Relaxed structures from a DFT study of the aqueous cleavage of the Si-H bond of Si(BH3⁻)(SiH3)(OH)-H (a cluster model of silicon with boron) by F⁻; 3 further explicit waters

They can include metastable forms and fragments. Learned potentials proposed many of the starting structures.

The reactants' complex (1 B, 1 F, 14 H, 4 O and 2 Si atoms, charge -2, singlet), relaxed in B3LYP-D4 in a continuum of water:
22
pbc="F F F"
B 1.559 -0.003 -1.678
Si 0.493 1.488 -0.867
O -1.071 1.162 -0.31
Si 1.639 2.567 0.909
H 0.247 2.632 -1.814
F -1.542 -1.188 0.772
O -3.826 -1.7 1.916
O -0.927 -2.294 -1.561
O 0.93 -1.489 1.631
H 1.892 -0.848 -0.839
H 0.923 -0.542 -2.595
H 2.577 0.523 -2.147
H -1.227 0.277 0.11
H 1.978 1.642 2.033
H 0.881 3.695 1.535
H 2.941 3.153 0.462
H -2.961 -1.495 1.467
H -4.5 -1.317 1.336
H -0.204 -1.711 -1.86
H -1.186 -1.914 -0.685
H 1.405 -1.243 0.817
H -0.021 -1.396 1.368

The products' complex (1 B, 1 F, 14 H, 4 O and 2 Si atoms, charge -2, singlet), relaxed in B3LYP-D4 in a continuum of water:
22
pbc="F F F"
B -0.387 0.89 -2.233
Si 0.223 0.791 -0.338
O -0.22 -0.499 0.548
Si -0.248 2.743 0.971
H 2.251 -2.602 -1.716
F 1.914 0.819 -0.283
O 1.605 -2.155 1.492
O -1.541 -2.328 -0.811
O -1.316 -0.2 2.909
H -1.627 0.926 -2.241
H 0.061 1.914 -2.769
H 0.005 -0.116 -2.844
H 1.625 -2.18 -1.815
H 0.263 4.007 0.35
H -1.715 2.97 1.158
H 0.329 2.726 2.354
H 0.931 -1.51 1.116
H -1.037 -1.618 -0.3
H -0.88 -0.297 2.003
H -1.59 -1.979 -1.713
H 2.01 -2.559 0.711
H -0.657 0.256 3.452

An intermediate (1 B, 1 F, 14 H, 4 O and 2 Si atoms, charge -2, singlet), relaxed in B3LYP-D4 in a continuum of water:
22
pbc="F F F"
B -1.899 -1.578 1.08
Si -0.552 -0.33 0.247
O 0.022 -0.52 -1.401
Si 0.435 1.449 1.453
H 0.776 -1.142 0.738
F -1.763 0.878 -0.533
O 1.365 1.596 -2.451
O -0.916 3.102 -1.733
O 1.232 -3.626 0.718
H -3.064 -1.149 1.077
H -1.856 -2.658 0.464
H -1.532 -1.787 2.25
H 0.714 -1.197 -1.425
H 0.835 0.984 2.821
H -0.346 2.709 1.691
H 1.718 1.923 0.834
H 0.887 0.813 -2.066
H 2.071 1.786 -1.815
H -1.296 2.32 -1.267
H -0.061 2.749 -2.059
H 2.198 -3.669 0.649
H 1.034 -2.654 0.729

An intermediate (1 B, 1 F, 14 H, 4 O and 2 Si atoms, charge -2, singlet), relaxed in B3LYP-D4 in a continuum of water:
22
pbc="F F F"
B 0.928 0.033 -1.51
Si -0.757 -0.519 -0.61
O -1.331 0.348 0.685
Si -2.682 -0.758 -1.977
H 0.16 1.676 2.108
F -0.606 -2.088 -0.001
O 0.803 -2.359 2.475
O 1.032 3.011 0.125
O 2.055 0.074 2.007
H 0.787 1.19 -1.926
H 1.096 -0.721 -2.474
H 1.899 -0.036 -0.751
H -0.684 0.886 1.261
H -3.889 -1.205 -1.22
H -2.479 -1.747 -3.078
H -3.046 0.532 -2.634
H 0.249 -2.406 1.676
H 1.275 -1.498 2.368
H 0.692 2.512 0.923
H 1.032 2.333 -0.577
H 1.298 0.74 2.09
H 2.17 0.002 1.043

A reactant or product on its own (1 B, 8 H, 1 O and 2 Si atoms, charge -1, singlet), relaxed in B3LYP-D4 in a continuum of water:
12
pbc="F F F"
B -1.675 -0.906 -0.537
Si 0.063 -0.563 0.377
O 1.298 -1.595 -0.196
Si 0.897 1.643 0.146
H -2.026 -2.075 -0.329
H -1.552 -0.7 -1.75
H -2.504 -0.122 -0.055
H 0.059 -0.744 1.876
H 2.17 -1.495 0.216
H 0.012 2.647 0.812
H 2.261 1.845 0.724
H 0.996 2.065 -1.284

A reactant or product on its own (1 B, 1 F, 7 H, 1 O and 2 Si atoms, charge -1, singlet), relaxed in B3LYP-D4 in a continuum of water:
12
pbc="F F F"
B 1.483 -0.156 1.351
Si 0.479 0.268 -0.298
O 0.322 1.924 -0.552
F 1.249 -0.266 -1.684
Si -1.692 -0.653 -0.599
H 1.606 -1.383 1.429
H 2.59 0.392 1.305
H 0.828 0.267 2.31
H -0.242 2.223 -1.281
H -2.36 -0.183 -1.85
H -2.597 -0.29 0.531
H -1.664 -2.144 -0.661
